Relaxed structures: Zr6N5

Films of Zr6N5 with (110) faces were cut to different thicknesses. Each has the bulk's composition, and bare surfaces. The in-plane lattice was held at the bulk's, and all atoms relaxed.

The (110) surface of Zr6N5 (C2/m), 4.6 Å film, relaxed in r2SCAN:
11
Lattice="5.6238 -0.0006 0 -0.946 5.5424 0 0 0 16.8586" pbc="T T F"
Zr 1.921 2.062 6.655
N 1.046 0.169 7.004
Zr 4.8 3.697 7.268
N 3.635 1.603 7.756
Zr 1.91 5.045 8.131
N 0.945 3 8.429
Zr -0.02 0.955 8.727
N 3.879 4.396 9.103
Zr 2.714 2.302 9.591
N 1.79 0.288 9.855
Zr -0.031 3.937 10.204

The (110) surface of Zr6N5 (C2/m), 4.6 Å film, relaxed in PBEsol:
11
Lattice="5.5814 0.0003 0 -0.938 5.5014 0 0 0 16.8586" pbc="T T F"
Zr 1.904 2.034 6.662
N 1.037 0.163 6.999
Zr 4.772 3.653 7.306
N 3.633 1.599 7.718
Zr 1.901 5.018 8.146
N 0.938 2.978 8.429
Zr -0.024 0.938 8.712
N 3.826 4.357 9.141
Zr 2.687 2.303 9.553
N 1.778 0.291 9.859
Zr -0.027 3.922 10.196

The (110) surface of Zr6N5 (C2/m), 9.3 Å film, relaxed in r2SCAN:
22
Lattice="5.6238 -0.0006 0 -0.946 5.5424 0 0 0 21.486" pbc="T T F"
Zr 1.922 2.036 6.614
N 1.026 0.169 6.976
Zr 4.725 3.709 7.352
N 3.678 1.59 7.627
Zr 1.865 5.081 8.078
N 0.924 2.985 8.354
Zr -0.055 0.951 8.702
N 3.769 4.415 9.171
Zr 2.707 2.401 9.558
N 1.878 0.29 9.93
Zr 0.016 3.846 10.324
Zr 2.819 5.154 11.162
N 1.904 3.167 11.556
Zr 1.074 1.057 11.928
N 4.69 4.584 12.315
Zr 3.836 2.507 12.784
N 2.858 0.473 13.132
Zr 0.97 3.919 13.408
N 0.103 1.868 13.859
Zr 3.734 5.29 14.134
N 2.755 3.288 14.51
Zr 1.859 1.421 14.872

The (110) surface of Zr6N5 (C2/m), 9.3 Å film, relaxed in PBEsol:
22
Lattice="5.5814 0.0003 0 -0.938 5.5014 0 0 0 21.486" pbc="T T F"
Zr 1.893 2.015 6.643
N 1.016 0.162 6.983
Zr 4.694 3.668 7.392
N 3.658 1.581 7.63
Zr 1.854 5.054 8.11
N 0.916 2.967 8.377
Zr -0.052 0.936 8.714
N 3.74 4.381 9.19
Zr 2.684 2.383 9.561
N 1.861 0.292 9.943
Zr 0.016 3.823 10.331
Zr 2.8 5.111 11.155
N 1.892 3.14 11.543
Zr 1.07 1.05 11.925
N 4.656 4.553 12.296
Zr 3.805 2.496 12.772
N 2.838 0.466 13.109
Zr 0.962 3.88 13.376
N 0.095 1.852 13.856
Zr 3.702 5.267 14.094
N 2.737 3.271 14.503
Zr 1.86 1.417 14.843

The (110) surface of Zr6N5 (C2/m), 13.9 Å film, relaxed in r2SCAN:
33
Lattice="5.6238 -0.0006 0 -0.946 5.5424 0 0 0 26.1135" pbc="T T F"
Zr 1.914 2.025 6.596
N 1.028 0.162 6.96
Zr 4.723 3.7 7.336
N 3.675 1.579 7.612
Zr 1.863 5.08 8.063
N 0.914 2.979 8.33
Zr -0.054 0.944 8.697
N 3.777 4.403 9.143
Zr 2.708 2.4 9.543
N 1.875 0.289 9.941
Zr 0.022 3.843 10.318
Zr 2.821 5.144 11.116
N 1.893 3.154 11.531
Zr 1.029 1.068 11.938
N 4.709 4.59 12.278
Zr 3.774 2.556 12.729
N 2.836 0.457 13.057
Zr 0.952 3.901 13.385
N 0.017 1.867 13.836
Zr 3.698 5.39 14.176
N 2.833 3.303 14.582
Zr 1.906 1.313 14.997
Zr 4.704 2.614 15.796
N 3.798 0.626 16.172
Zr 2.018 4.058 16.57
N 0.949 2.054 16.97
Zr -0.844 5.514 17.416
N 3.813 3.478 17.783
Zr 2.863 1.377 18.051
N 1.051 4.878 18.502
Zr 0.004 2.758 18.778
N 4.644 0.753 19.153
Zr 2.813 4.432 19.517

The (110) surface of Zr6N5 (C2/m), 13.9 Å film, relaxed in PBEsol:
33
Lattice="5.5814 0.0003 0 -0.938 5.5014 0 0 0 26.1135" pbc="T T F"
Zr 1.888 2.008 6.642
N 1.02 0.157 6.983
Zr 4.693 3.66 7.392
N 3.658 1.573 7.633
Zr 1.854 5.055 8.111
N 0.909 2.962 8.372
Zr -0.048 0.93 8.724
N 3.748 4.37 9.181
Zr 2.686 2.382 9.565
N 1.859 0.292 9.966
Zr 0.023 3.823 10.339
Zr 2.801 5.1 11.131
N 1.88 3.129 11.536
Zr 1.029 1.058 11.952
N 4.674 4.555 12.282
Zr 3.746 2.54 12.738
N 2.815 0.455 13.057
Zr 0.946 3.871 13.376
N 0.018 1.855 13.831
Zr 3.663 5.352 14.162
N 2.812 3.281 14.577
Zr 1.891 1.31 14.982
Zr 4.669 2.588 15.775
N 3.771 0.617 16.148
Zr 2.006 4.029 16.549
N 0.944 2.04 16.933
Zr -0.841 5.48 17.389
N 3.783 3.448 17.742
Zr 2.838 1.355 18.003
N 1.034 4.838 18.481
Zr -0.001 2.751 18.721
N 4.61 0.752 19.13
Zr 2.804 4.402 19.471
